Relaxed surfaces of ScRu2Al (Fm-3m)

Miller indices refer to the conventional cell with roughly a = 6.2 Å. A slab's termination, or an adsorbate's site, needn't be the most stable one. Unless it was free, the lattice is the bulk crystal's, which may come from another functional.

A (110) slab (7 Al, 14 Ru and 7 Sc atoms), relaxed in r2SCAN:
28
Lattice="4.3686 0 0 0 6.1781 0 0 0 28.0057" pbc="T T F"
Sc 0 3.089 7.351
Ru 2.184 1.427 7.522
Ru 2.184 4.751 7.522
Al 0 0 7.582
Ru 0 1.59 9.619
Al 2.184 3.089 9.594
Ru 0 4.588 9.619
Sc 2.184 0 9.691
Al 0 0 11.817
Ru 2.184 1.559 11.817
Sc 0 3.089 11.816
Ru 2.184 4.619 11.817
Sc 2.184 0 14.003
Ru 0 1.546 14.003
Al 2.184 3.089 14.003
Ru 0 4.632 14.003
Al 0 0 16.189
Ru 2.184 1.559 16.188
Sc 0 3.089 16.19
Ru 2.184 4.619 16.188
Sc 2.184 0 18.314
Ru 0 1.59 18.386
Al 2.184 3.089 18.412
Ru 0 4.588 18.386
Al 0 0 20.423
Ru 2.184 1.427 20.484
Ru 2.184 4.751 20.484
Sc 0 3.089 20.655

A (311) slab (14 Al, 28 Ru and 14 Sc atoms), relaxed in r2SCAN:
56
Lattice="4.3686 0 0 0 14.4889 0 0 0 27.9393" pbc="T T F"
Sc 0 1.173 7.536
Ru 0 13.165 8.042
Ru 2.184 7.637 8.051
Al 2.184 3.089 8.586
Al 0 10.589 8.556
Ru 2.184 0.602 8.839
Ru 0 8.045 8.915
Sc 0 5.332 9.193
Sc 2.184 12.464 9.285
Ru 2.184 9.727 9.604
Ru 0 2.621 9.67
Al 0 14.457 10.273
Al 2.184 7.175 10.438
Ru 2.184 4.586 10.598
Ru 0 11.857 10.735
Sc 2.184 1.928 11.203
Sc 0 9.263 11.285
Ru 0 6.55 11.581
Ru 2.184 13.792 11.66
Al 0 3.964 12.011
Al 2.184 11.19 12.092
Ru 0 1.306 12.565
Ru 2.184 8.551 12.607
Sc 2.184 5.886 13.031
Sc 0 13.164 13.069
Ru 2.184 3.283 13.482
Ru 0 10.561 13.542
Al 2.184 0.659 13.97
Al 0 7.903 13.97
Ru 0 5.245 14.397
Ru 2.184 12.523 14.457
Sc 0 2.642 14.871
Sc 2.184 9.92 14.909
Ru 2.184 7.256 15.332
Ru 0 0.011 15.374
Al 2.184 4.616 15.847
Al 0 11.842 15.928
Ru 2.184 2.014 16.279
Ru 0 9.256 16.358
Sc 0 6.543 16.654
Sc 2.184 13.878 16.736
Ru 0 3.949 17.204
Ru 2.184 11.22 17.341
Al 2.184 8.631 17.502
Al 0 1.349 17.666
Ru 2.184 6.079 18.335
Ru 0 13.185 18.269
Sc 2.184 3.342 18.654
Sc 0 10.474 18.747
Ru 0 7.761 19.025
Ru 2.184 0.715 19.1
Al 0 5.217 19.384
Al 2.184 12.717 19.354
Ru 0 2.641 19.898
Ru 2.184 8.169 19.888
Sc 0 0.144 20.404

A (100) slab (5 Al, 10 Ru and 5 Sc atoms), relaxed in r2SCAN with the first 8 atoms held:
20
Lattice="4.3686 0 0 0 4.3686 0 0 0 28.8007" pbc="T T F"
Al 0 0 12.084
Sc 2.184 2.184 12.084
Ru 2.184 0 13.628
Ru 0 2.184 13.628
Sc 0 0 15.173
Al 2.184 2.184 15.173
Ru 2.184 0 16.717
Ru 0 2.184 16.717
Ru 0.559 2.184 7.43
Ru 1.868 0 7.52
Sc 4.251 0 8.999
Al 2.27 2.184 9.111
Ru 2.134 0 10.525
Ru 0.035 2.184 10.525
Sc 2.185 2.184 18.204
Al 0.001 0 18.311
Ru 2.186 0 19.89
Ru 0.002 2.184 19.889
Al 2.186 2.184 21.085
Sc 0.001 0 21.357

A (210) slab (16 Al, 32 Ru and 16 Sc atoms), relaxed in r2SCAN:
64
Lattice="6.1781 0 0 0 13.8146 0 0 0 25.9517" pbc="T T F"
Ru 1.827 2.32 7.707
Ru 4.351 2.32 7.707
Sc 3.089 13.693 8.101
Al 0 0.255 8.22
Sc 0 6.636 8.15
Al 3.089 6.735 8.326
Ru 1.744 4.642 8.762
Ru 4.434 4.642 8.762
Ru 1.316 11.831 8.884
Ru 4.862 11.831 8.884
Sc 3.089 9.771 9.343
Sc 0 2.769 9.625
Al 0 9.623 9.619
Al 3.089 2.665 9.807
Ru 1.53 7.59 10.072
Ru 4.648 7.59 10.072
Ru 1.567 0.66 10.213
Ru 4.611 0.66 10.213
Al 0 5.526 10.831
Sc 3.089 5.526 10.948
Al 3.089 12.411 10.887
Sc 0 12.45 11.029
Ru 1.575 10.352 11.54
Ru 4.603 10.352 11.54
Ru 1.528 3.463 11.642
Ru 4.65 3.463 11.642
Al 3.089 8.328 12.211
Sc 3.089 1.331 12.305
Al 0 1.37 12.293
Sc 0 8.319 12.271
Ru 1.524 6.242 12.933
Ru 4.654 6.242 12.933
Ru 1.565 13.099 13.019
Ru 4.613 13.099 13.019
Sc 0 4.195 13.646
Al 3.089 4.156 13.659
Al 0 11.012 13.741
Sc 3.089 11.021 13.681
Ru 1.561 2.063 14.31
Ru 4.617 2.063 14.31
Ru 1.514 8.989 14.412
Ru 4.664 8.989 14.412
Sc 3.089 6.89 14.923
Sc 0 0 15.004
Al 3.089 0 15.12
Al 0 6.93 15.064
Ru 1.522 4.866 15.738
Ru 4.656 4.866 15.738
Ru 1.559 11.751 15.88
Ru 4.619 11.751 15.88
Al 0 2.861 16.145
Sc 3.089 2.757 16.327
Al 3.089 9.718 16.332
Sc 0 9.569 16.609
Ru 1.773 7.509 17.068
Ru 4.405 7.509 17.068
Ru 1.345 0.884 17.19
Ru 4.833 0.884 17.19
Al 0 12.605 17.626
Al 3.089 5.271 17.732
Sc 3.089 12.704 17.801
Sc 0 5.648 17.851
Ru 1.262 3.206 18.245
Ru 4.916 3.206 18.245

A (331) slab (16 Al, 32 Ru and 16 Sc atoms), relaxed in r2SCAN:
64
Lattice="8.7371 0 0 2.1843 9.5211 0 0 0 26.2388" pbc="T T F"
Sc 4.36 3.073 7.612
Ru 2.085 1.474 8.027
Ru 6.661 1.468 8.039
Al 2.204 9.362 8.226
Al 4.356 0.072 8.337
Ru 4.4 8.129 8.582
Ru 8.711 8.171 8.552
Sc 2.144 6.453 8.714
Sc 6.6 6.51 8.712
Ru 8.735 2.226 9.249
Ru 8.73 4.873 9.241
Ru 4.376 5.021 9.27
Al 2.272 3.523 9.663
Al 6.465 3.527 9.662
Ru 4.372 2.029 9.947
Sc 2.135 0.528 10.376
Sc 6.601 0.516 10.381
Ru 2.18 8.45 10.637
Ru 6.553 8.485 10.659
Al 8.732 7.009 10.931
Al 4.373 7.047 10.98
Ru 2.159 5.548 11.26
Ru 6.579 5.553 11.253
Sc 8.739 3.973 11.649
Sc 4.365 4.058 11.721
Ru 2.202 2.528 12.087
Ru 6.536 2.522 12.1
Al 4.372 0.981 12.436
Al 8.732 0.964 12.497
Ru 4.362 8.999 12.787
Ru 8.743 9.027 12.796
Sc 2.165 7.509 13.118
Sc 6.572 7.524 13.121
Ru 8.731 6.006 13.443
Ru 4.375 6.034 13.452
Al 6.558 4.548 13.742
Al 2.181 4.531 13.803
Ru 8.754 2.99 14.139
Ru 4.351 2.984 14.151
Sc 2.188 1.455 14.518
Sc 6.551 1.539 14.589
Ru 6.579 9.486 14.978
Ru 10.895 9.48 14.986
Al 4.364 7.986 15.259
Al 8.742 8.024 15.308
Ru 2.184 6.549 15.58
Ru 6.557 6.583 15.602
Sc 4.418 4.984 15.863
Sc 8.689 4.996 15.857
Ru 2.181 3.483 16.292
Al 4.281 1.989 16.576
Al 8.825 1.985 16.577
Ru 2.177 0.491 16.968
Ru 6.56 0.64 16.998
Ru 6.555 3.286 16.989
Sc 2.138 8.524 17.526
Sc 6.593 8.58 17.525
Ru 4.337 6.905 17.656
Ru 8.764 6.862 17.686
Al 2.197 5.44 17.901
Al 6.533 5.672 18.013
Ru 4.468 4.038 18.212
Ru 8.629 4.044 18.2
Sc 2.193 2.44 18.627
